Relaxed crystal structures

Bi3O4Cl (P2/c), relaxed in r2SCAN+rVV10:
{"group": "P2/c", "cell": {"a": 9.264, "b": 5.638, "c": 5.673, "beta": 91.16}, "sites": [["Bi", "2e", 0, 0.288, 0.25], ["Bi", "4g", 0.2925, 0.7893, 0.2137], ["Cl", "2f", 0.5, 0.2522, 0.25], ["O", "4g", 0.1323, 0.5635, 0.0769], ["O", "4g", 0.1849, -0.038, 0.489]]}

Bi7Ir(PO4)8 (P1), relaxed in r2SCAN+rVV10:
{"group": "P1", "cell": {"a": 9.582, "b": 9.747, "c": 8.118, "alpha": 116.99, "beta": 63.98, "gamma": 87.99}, "sites": [["Ir", "1a", 0.1696, 0.9194, 0.1034], ["Bi", "1a", 0.6715, 0.4718, 0.0857], ["Bi", "1a", 0.2329, 0.4044, 0.4018], ["Bi", "1a", 0.7238, 0.9189, 0.4078], ["Bi", "1a", 0.838, 0.027, 0.908], ["Bi", "1a", 0.3389, 0.5091, 0.8972], ["Bi", "1a", 0.7751, 0.5849, 0.5961], ["Bi", "1a", 0.2678, 0.0811, 0.6089], ["P", "1a", 0.938, 0.2349, 0.5979], ["P", "1a", 0.4203, 0.7494, 0.619], ["P", "1a", 0.4913, 0.1734, 0.888], ["P", "1a", -0.004, 0.6795, 0.8899], ["P", "1a", 0.0791, 0.7541, 0.3898], ["P", "1a", 0.5816, 0.2639, 0.3833], ["P", "1a", 0.5011, 0.8324, 0.1121], ["P", "1a", 0.0119, 0.3298, 0.1162], ["O", "1a", 0.9542, 0.0804, 0.403], ["O", "1a", 0.1064, 0.2596, 0.5374], ["O", "1a", 0.8797, 0.2192, 0.7998], ["O", "1a", 0.8069, 0.3861, 0.6897], ["O", "1a", 0.4203, 0.5974, 0.4404], ["O", "1a", 0.5991, 0.7541, 0.5305], ["O", "1a", 0.3653, 0.7372, 0.8252], ["O", "1a", 0.302, 0.9055, 0.7068], ["O", "1a", 0.3498, 0.1623, 0.0616], ["O", "1a", 0.4939, 0.3517, 0.9821], ["O", "1a", 0.4754, 0.1272, 0.6866], ["O", "1a", 0.6575, 0.057, 0.7831], ["O", "1a", 0.8459, 0.672, 0.062], ["O", "1a", 0.0069, 0.8562, 0.9934], ["O", "1a", -0.0233, 0.6412, 0.6951], ["O", "1a", 0.1539, 0.5542, 0.791], ["O", "1a", 0.093, 0.9016, 0.5548], ["O", "1a", 0.9, 0.757, 0.4828], ["O", "1a", 0.1278, 0.7564, 0.1762], ["O", "1a", 0.1995, 0.5942, 0.2865], ["O", "1a", 0.591, 0.4125, 0.5554], ["O", "1a", 0.4035, 0.262, 0.4808], ["O", "1a", 0.6316, 0.272, 0.177], ["O", "1a", 0.7027, 0.1058, 0.2916], ["O", "1a", 0.642, 0.8497, 0.9445], ["O", "1a", 0.5085, 0.6522, 0.0135], ["O", "1a", 0.5146, 0.8872, 0.3165], ["O", "1a", 0.3313, 0.9462, 0.2127], ["O", "1a", 0.159, 0.3439, 0.9487], ["O", "1a", 0.0117, 0.154, 0.0044], ["O", "1a", 0.022, 0.3775, 0.3206], ["O", "1a", 0.8503, 0.4512, 0.2124]]}

PbBiO2(IO3) (Aem2), relaxed in r2SCAN+rVV10:
{"group": "Aem2", "cell": {"a": 12.577, "b": 16.753, "c": 5.526}, "sites": [["Bi", "4c", 0.0902, 0.25, 0], ["Bi", "4c", 0.3555, 0.25, 0.4958], ["Pb", "8d", 0.1012, 0.0803, 0.495], ["I", "8d", 0.3845, 0.0861, 0.9834], ["O", "4a", 0, 0, 0.2519], ["O", "4c", 0.2119, 0.25, 0.365], ["O", "8d", 0.0045, 0.1692, 0.2311], ["O", "8d", 0.2976, 0.0328, 0.1832], ["O", "8d", 0.2988, 0.1541, 0.8193], ["O", "8d", 0.4438, 0.1543, 0.2078]]}

PbBiO2(IO3) (Aem2), relaxed in r2SCAN+rVV10:
{"group": "Aem2", "cell": {"a": 12.134, "b": 16.704, "c": 5.582}, "sites": [["Pb", "4c", 0.1356, 0.25, 0], ["Pb", "4c", 0.3733, 0.25, 0.4811], ["Bi", "8d", 0.0952, 0.0909, 0.4818], ["I", "8d", 0.3704, 0.0715, 0.9741], ["O", "4a", 0, 0, 0.3012], ["O", "4c", 0.2085, 0.25, 0.3689], ["O", "8d", 0.0314, 0.152, 0.174], ["O", "8d", 0.2569, 0.0333, 0.1509], ["O", "8d", 0.3068, 0.1542, 0.8186], ["O", "8d", 0.4449, 0.1218, 0.2147]]}

LaBi15W8O48 (P1), relaxed in r2SCAN+rVV10:
{"group": "P1", "cell": {"a": 10.853, "b": 16.398, "c": 5.427, "alpha": 89.83, "beta": 89.91, "gamma": 90.07}, "sites": [["La", "1a", 0.2495, 0.4073, 0.9982], ["Bi", "1a", 0.7583, 0.4256, 0.9877], ["Bi", "1a", 0.2432, 0.5733, 0.4892], ["Bi", "1a", 0.7379, 0.5804, 0.4806], ["Bi", "1a", 0.013, 0.578, 0.9825], ["Bi", "1a", 0.5022, 0.5753, 0.9858], ["Bi", "1a", 0.4909, 0.4247, 0.4942], ["Bi", "1a", 0.987, 0.4256, 0.4918], ["Bi", "1a", 0.2415, 0.0768, 0.9848], ["Bi", "1a", 0.7421, 0.0768, 0.9822], ["Bi", "1a", 0.2587, 0.9218, 0.4828], ["Bi", "1a", 0.7592, 0.9214, 0.4808], ["Bi", "1a", 0.4908, 0.9218, 0.9811], ["Bi", "1a", 0.9911, 0.9212, 0.9819], ["Bi", "1a", 0.0079, 0.0765, 0.4851], ["Bi", "1a", 0.5095, 0.0767, 0.482], ["W", "1a", 0.0034, 0.2516, -0.0064], ["W", "1a", 0.5045, 0.2489, -0.0084], ["W", "1a", 0.4963, 0.7504, 0.4991], ["W", "1a", 0.997, 0.7501, 0.5001], ["W", "1a", 0.2531, 0.7498, -0.0008], ["W", "1a", 0.7524, 0.7505, 0.0001], ["W", "1a", 0.2478, 0.2489, 0.4951], ["W", "1a", 0.7477, 0.2514, 0.4908], ["O", "1a", 0.0272, 0.142, 0.0701], ["O", "1a", 0.5251, 0.139, 0.0714], ["O", "1a", 0.4716, 0.8608, 0.5774], ["O", "1a", 0.9732, 0.8607, 0.5767], ["O", "1a", 0.2781, 0.8603, 0.0767], ["O", "1a", 0.7777, 0.861, 0.0761], ["O", "1a", 0.2213, 0.1401, 0.5772], ["O", "1a", 0.7289, 0.1412, 0.5693], ["O", "1a", 0.1292, 0.9992, 0.2635], ["O", "1a", 0.63, 0.9991, 0.2619], ["O", "1a", 0.3709, 0.0011, 0.7628], ["O", "1a", 0.8714, 0.0007, 0.7622], ["O", "1a", 0.3794, 0.0009, 0.2639], ["O", "1a", 0.8793, 0.0008, 0.2615], ["O", "1a", 0.1204, 0.9993, 0.7635], ["O", "1a", 0.6215, 0.9994, 0.7616], ["O", "1a", 0.1209, 0.4975, 0.2617], ["O", "1a", 0.6214, 0.5, 0.2589], ["O", "1a", 0.3797, 0.5007, 0.7538], ["O", "1a", 0.8768, 0.5028, 0.7613], ["O", "1a", 0.3734, 0.4998, 0.2615], ["O", "1a", 0.8699, 0.5025, 0.2602], ["O", "1a", 0.1245, 0.4981, 0.7548], ["O", "1a", 0.628, 0.4998, 0.7626], ["O", "1a", 0.3468, 0.2336, 0.2341], ["O", "1a", 0.8515, 0.2395, 0.2332], ["O", "1a", 0.1508, 0.7664, 0.7448], ["O", "1a", 0.6503, 0.7662, 0.7446], ["O", "1a", 0.0997, 0.7653, 0.2442], ["O", "1a", 0.599, 0.7678, 0.2447], ["O", "1a", 0.402, 0.2344, 0.7345], ["O", "1a", 0.906, 0.238, 0.7322], ["O", "1a", 0.1059, 0.266, 0.3317], ["O", "1a", 0.6055, 0.2641, 0.3252], ["O", "1a", 0.3957, 0.7349, 0.8343], ["O", "1a", 0.895, 0.7356, 0.8363], ["O", "1a", 0.3542, 0.7348, 0.3344], ["O", "1a", 0.8542, 0.7359, 0.3365], ["O", "1a", 0.1523, 0.269, 0.8392], ["O", "1a", 0.6467, 0.2637, 0.8275], ["O", "1a", 0.2821, 0.3599, 0.5448], ["O", "1a", 0.7776, 0.3606, 0.5597], ["O", "1a", 0.2191, 0.6402, 0.0584], ["O", "1a", 0.7173, 0.642, 0.0689], ["O", "1a", 0.0302, 0.6415, 0.5672], ["O", "1a", 0.5325, 0.6414, 0.5589], ["O", "1a", 0.465, 0.3573, 0.0541], ["O", "1a", 0.9789, 0.3625, 0.0531]]}

Bi3O4I (P2/c), relaxed in r2SCAN+rVV10:
{"group": "P2/c", "cell": {"a": 9.836, "b": 5.781, "c": 5.764, "beta": 91.87}, "sites": [["Bi", "2e", 0, 0.2972, 0.25], ["Bi", "4g", 0.271, 0.7966, 0.2189], ["I", "2f", 0.5, 0.2634, 0.25], ["O", "4g", 0.1234, 0.5663, 0.0811], ["O", "4g", 0.1698, 0.9615, 0.4925]]}

Bi3O4I (Pna21), relaxed in r2SCAN+rVV10:
{"group": "Pna2_1", "cell": {"a": 19.431, "b": 4.235, "c": 16.501}, "sites": [["Bi", "4a", 0.0351, 0.2157, 0], ["Bi", "4a", 0.0441, 0.7117, 0.1762], ["Bi", "4a", 0.1104, 0.3302, 0.5618], ["Bi", "4a", 0.138, 0.66, 0.7597], ["Bi", "4a", 0.2075, 0.205, 0.1451], ["Bi", "4a", 0.2164, 0.707, 0.3213], ["O", "4a", 0.0146, 0.7216, 0.0462], ["O", "4a", 0.0683, 0.3232, 0.6815], ["O", "4a", 0.0691, 0.7813, 0.5306], ["O", "4a", 0.0699, 0.2232, 0.1249], ["O", "4a", 0.1794, 0.2083, 0.7908], ["O", "4a", 0.1801, 0.6692, 0.64], ["O", "4a", 0.1816, 0.7139, 0.1964], ["O", "4a", 0.2368, 0.2121, 0.275], ["I", "4a", 0.0488, 0.24, 0.344], ["I", "4a", 0.2023, 0.7159, 0.9774]]}

Bi4Ta3IO16 (P1), relaxed in r2SCAN+rVV10:
{"group": "P1", "cell": {"a": 5.666, "b": 11.825, "c": 4.968, "alpha": 90.61, "beta": 88.99, "gamma": 88.81}, "sites": [["Bi", "1a", 0.25, 0, 0.724], ["Bi", "1a", 0.2799, 0.5098, 0.7664], ["Bi", "1a", 0.7453, 0.0042, 0.2839], ["Bi", "1a", 0.7893, 0.5048, 0.231], ["I", "1a", 0.3414, 0.2644, 0.2329], ["Ta", "1a", 0.8499, 0.2629, 0.7414], ["Ta", "1a", 0.1502, 0.7511, 0.2698], ["Ta", "1a", 0.6527, 0.7509, 0.7669], ["O", "1a", 0.0724, 0.3297, 0.4185], ["O", "1a", 0.3681, 0.6933, 0.5281], ["O", "1a", 0.1867, 0.2145, 0.9236], ["O", "1a", 0.3745, 0.8047, 1.0199], ["O", "1a", 0.8696, 0.6872, 0.505], ["O", "1a", 0.5953, 0.3275, 0.5687], ["O", "1a", 0.8743, 0.7983, 0.0192], ["O", "1a", 0.6879, 0.2004, 0.0339], ["O", "1a", 0.3997, 0.0739, 0.3857], ["O", "1a", 0.0775, 0.8944, 0.4472], ["O", "1a", 0.4221, 0.4079, 0.1002], ["O", "1a", 0.1081, 0.5984, 0.0955], ["O", "1a", 0.5982, 0.901, 0.6108], ["O", "1a", 0.9156, 0.1109, 0.5728], ["O", "1a", 0.5993, 0.5977, 0.9277], ["O", "1a", 0.9372, 0.4106, 0.8952]]}
